Relaxed surfaces of Ca5Au2Sb (I4/mcm)

Miller indices refer to the conventional cell with roughly a = 7.9 Å, c = 14.4 Å. A slab's termination, or an adsorbate's site, needn't be the most stable one. Unless it was free, the lattice is the bulk crystal's, which may come from another functional.

A (001) slab (8 Au, 20 Ca and 4 Sb atoms, net moment 0.1 μB), relaxed in r2SCAN with the first 16 atoms held:
32
Lattice="7.9662 0 0 0 7.9662 0 0 0 27.9541" pbc="T T F"
Ca 0 0 11.147
Au 2.971 1.012 11.147
Au 6.954 2.971 11.147
Ca 3.983 3.983 11.147
Au 1.012 4.996 11.147
Au 4.996 6.954 11.147
Ca 5.336 1.353 13.17
Ca 1.353 2.63 13.17
Ca 6.614 5.336 13.17
Ca 2.63 6.614 13.17
Sb 0 0 14.784
Sb 3.983 3.983 14.784
Ca 2.63 1.353 16.397
Ca 6.614 2.63 16.397
Ca 1.353 5.336 16.397
Ca 5.336 6.614 16.397
Sb 0 0 7.976
Sb 3.983 3.983 7.976
Ca 5.434 1.451 8.951
Ca 1.451 2.532 8.951
Ca 6.515 5.434 8.951
Ca 2.532 6.515 8.951
Ca 0 0 18.304
Ca 3.983 3.983 18.304
Au 5.03 1.047 18.49
Au 1.047 2.936 18.49
Au 6.919 5.03 18.49
Au 2.936 6.919 18.49
Ca 2.638 1.345 20.413
Ca 6.622 2.638 20.413
Ca 1.345 5.328 20.413
Ca 5.328 6.622 20.413

A (001) slab (16 Au, 40 Ca and 8 Sb atoms, net moment 0.6 μB), relaxed in r2SCAN:
64
Lattice="7.9662 0 0 0 15.9324 0 0 0 29.5672" pbc="T T F"
Sb 4.041 4.009 7.958
Sb 0.058 15.907 7.958
Ca 5.473 1.431 8.945
Ca 1.49 2.552 8.945
Ca 6.537 5.385 9.098
Ca 2.632 6.516 9.122
Ca 6.615 13.399 9.122
Ca 2.554 14.53 9.098
Ca 5.309 9.35 9.187
Ca 1.326 10.565 9.187
Ca 0.004 0.033 11.144
Ca 3.987 3.95 11.144
Au 0.956 5.011 11.13
Au 2.929 8.99 11.085
Au 6.912 10.925 11.085
Au 4.94 14.904 11.13
Au 3.014 0.986 11.182
Au 6.997 2.997 11.182
Au 5.042 6.99 11.161
Au 1.059 12.925 11.161
Ca 0.005 7.951 11.314
Ca 3.988 11.964 11.314
Ca 5.335 1.319 13.173
Ca 1.352 2.664 13.173
Ca 6.613 5.313 13.213
Ca 2.687 6.633 13.17
Ca 5.282 9.286 13.197
Ca 1.299 10.63 13.197
Ca 6.67 13.283 13.17
Ca 2.63 14.602 13.213
Sb 0 0.032 14.784
Sb 3.983 3.952 14.784
Sb 0 7.983 14.784
Sb 3.983 11.933 14.784
Ca 2.631 1.319 16.394
Ca 6.614 2.664 16.394
Ca 1.353 5.313 16.354
Ca 5.279 6.633 16.397
Ca 2.684 9.286 16.37
Ca 6.667 10.63 16.37
Ca 1.296 13.283 16.397
Ca 5.336 14.602 16.354
Ca 7.961 7.951 18.253
Ca 3.978 11.964 18.253
Ca 7.963 0.033 18.423
Au 4.952 0.986 18.385
Au 0.969 2.997 18.385
Ca 3.979 3.95 18.423
Au 7.01 5.011 18.437
Au 2.924 6.99 18.406
Au 6.907 12.925 18.406
Au 3.027 14.904 18.437
Au 5.038 8.99 18.483
Au 1.054 10.925 18.483
Ca 5.334 6.516 20.445
Ca 2.657 9.35 20.38
Ca 6.64 10.565 20.38
Ca 1.351 13.399 20.445
Ca 1.43 5.385 20.469
Ca 5.413 14.53 20.469
Ca 2.493 1.431 20.623
Ca 6.476 2.552 20.623
Sb 3.925 4.009 21.609
Sb 7.908 15.907 21.609

A (112) slab (12 Au, 30 Ca and 6 Sb atoms, net moment 2 μB), relaxed in r2SCAN:
48
Lattice="9.1997 0 0 0 11.2659 0 0 0 28.3808" pbc="T T F"
Ca 5.806 0.035 7.611
Ca 7.813 8.216 8.202
Ca 2.546 6.495 8.559
Au 4.907 8.662 8.645
Ca 2.294 10.367 8.611
Sb 8.517 0.07 9.59
Ca 6.764 2.984 9.579
Au 4.075 1.356 9.722
Sb 8.732 5.594 9.814
Au 3.967 4.159 9.869
Ca 1.302 2.762 9.982
Ca 5.619 6.512 10.821
Au 3.124 8.457 10.856
Ca 5.616 10.342 10.987
Ca 0.168 8.476 11.447
Ca 2.297 5.618 11.964
Ca 2.371 0.016 12.061
Ca 4.461 2.82 12.507
Ca 8.175 0.923 12.881
Ca 8.158 4.724 12.955
Au 1.451 2.799 13.061
Ca 3.347 8.431 13.924
Sb 5.177 5.674 14.19
Au 0.577 7.036 14.19
Au 0.577 9.891 14.19
Sb 5.177 11.248 14.19
Ca 7.007 8.431 14.456
Au 8.903 2.799 15.32
Ca 2.196 4.724 15.425
Ca 2.179 0.923 15.5
Ca 5.893 2.82 15.874
Ca 7.983 0.016 16.32
Ca 8.057 5.618 16.417
Ca 0.986 8.476 16.934
Ca 4.738 10.342 17.394
Au 7.23 8.457 17.525
Ca 4.735 6.512 17.56
Ca 9.052 2.762 18.398
Au 6.387 4.159 18.512
Sb 1.622 5.594 18.567
Au 6.279 1.356 18.659
Sb 1.837 0.07 18.79
Ca 3.59 2.984 18.802
Au 5.447 8.662 19.736
Ca 7.808 6.495 19.822
Ca 8.06 10.367 19.769
Ca 2.541 8.216 20.179
Ca 4.548 0.035 20.769

A (105) slab (16 Au, 40 Ca and 8 Sb atoms, net moment 2.4 μB), relaxed in r2SCAN with the first 28 atoms held:
64
Lattice="7.9662 0 0 -3.9831 21.2022 0 0 0 28.0716" pbc="T T F"
Ca 1.353 5.66 11.925
Au -2.971 20.907 11.945
Ca -1.353 14.25 12.222
Ca 0 19.956 12.293
Ca 5.336 4.46 12.363
Au 2.971 19.005 12.64
Ca 2.63 13.05 12.66
Sb 3.983 7.484 12.976
Ca 2.63 1.919 13.291
Au -1.012 17.166 13.312
Ca 5.336 10.509 13.589
Ca 6.614 0.719 13.729
Ca 3.983 16.215 13.659
Ca 1.353 9.308 14.027
Au 1.012 15.264 14.006
Sb 0 3.743 14.342
Au 4.996 13.424 14.678
Ca -2.63 19.38 14.657
Ca 6.614 6.767 14.955
Ca 0 12.473 15.025
Ca 1.353 18.179 15.096
Ca 2.63 5.567 15.393
Au 2.971 11.522 15.373
Sb 3.983 0.001 15.709
Au -1.012 9.683 16.045
Ca -1.353 15.638 16.024
Ca 5.336 3.026 16.321
Ca 3.983 8.732 16.392
Sb -0.021 1.498 7.903
Ca 1.236 4.28 8.188
Ca 5.446 3.149 8.578
Ca 2.525 0.412 9.343
Sb 0.019 18.859 9.331
Au 1.138 7.152 9.452
Ca 4.022 6.368 9.581
Ca 2.518 20.636 9.739
Au 6.911 5.431 9.973
Au 3.032 3.519 10.498
Ca 2.486 9.541 10.586
Sb 4.022 15.046 10.714
Ca -2.543 17.827 10.714
Ca -1.226 8.391 10.931
Ca 0.027 2.48 10.954
Ca 1.496 16.804 11.12
Au 4.941 1.624 11.291
Sb 0.052 11.211 11.856
Ca 2.635 14.609 16.515
Ca 1.349 1.758 16.718
Au 1.063 7.769 16.848
Sb 4.063 17.487 16.878
Ca 5.324 11.888 17.327
Au 5.028 5.961 17.468
Ca 0.019 4.898 17.611
Ca 2.767 20.339 17.722
Ca 1.357 10.704 17.804
Ca -1.414 19.156 18.046
Au 2.923 3.924 18.24
Au 6.923 2.133 18.73
Ca -1.315 8.11 18.707
Ca 4.056 1.095 19.109
Au 1.165 0.293 19.224
Ca 2.631 6.841 19.183
Ca 5.346 4.348 20.009
Ca 1.201 3.043 20.489

A (102) slab (16 Au, 40 Ca and 8 Sb atoms, net moment 4.9 μB), relaxed in r2SCAN:
64
Lattice="7.9662 0 0 0 21.5746 0 0 0 24.4424" pbc="T T F"
Au 5.123 0.652 7.72
Ca 2.775 8.246 7.662
Au 2.843 11.439 7.72
Ca 5.192 19.033 7.662
Ca 6.483 3.282 8.005
Ca 7.901 10.746 8.018
Ca 1.483 14.07 8.005
Ca 0.066 21.534 8.018
Sb 4.082 5.349 8.448
Sb 3.885 16.137 8.448
Ca 6.528 7.41 8.485
Ca 1.439 18.197 8.485
Ca 2.743 2.385 8.708
Ca 5.223 13.173 8.708
Au 5.011 10.025 8.855
Au 2.955 20.812 8.855
Au 0.968 8.577 10.029
Au 6.998 19.364 10.029
Ca 1.392 5.49 10.26
Ca 6.574 16.277 10.26
Ca 5.366 0.322 10.58
Ca 2.6 11.109 10.58
Sb 0.008 2.508 10.846
Sb 7.959 13.296 10.846
Ca 4.004 7.837 10.925
Ca 3.962 18.624 10.925
Ca 5.317 4.511 11.304
Ca 2.649 15.298 11.304
Ca 6.617 10.258 11.398
Ca 1.35 21.046 11.398
Au 6.957 7.114 11.512
Au 1.01 17.902 11.512
Au 2.974 5.636 12.93
Au 4.993 16.423 12.93
Ca 2.633 2.492 13.044
Ca 5.333 13.279 13.044
Ca 1.334 8.239 13.138
Ca 6.632 19.027 13.138
Ca 0.021 4.913 13.517
Ca 7.945 15.7 13.517
Sb 3.991 10.242 13.597
Sb 3.976 21.029 13.597
Ca 6.583 1.641 13.862
Ca 1.383 12.428 13.862
Ca 5.375 7.26 14.182
Ca 2.591 18.048 14.182
Au 4.952 4.173 14.413
Au 3.015 14.961 14.413
Au 1.028 2.725 15.588
Au 6.938 13.512 15.588
Ca 6.726 10.365 15.735
Ca 1.24 21.152 15.735
Ca 2.545 5.34 15.957
Sb 0.098 7.401 15.994
Ca 5.422 16.128 15.957
Sb 7.868 18.188 15.994
Ca 3.918 2.004 16.424
Ca 2.5 9.468 16.437
Ca 4.049 12.791 16.424
Ca 5.466 20.255 16.437
Au 6.826 1.311 16.723
Au 1.14 12.098 16.723
Ca 6.758 4.504 16.78
Ca 1.208 15.291 16.78
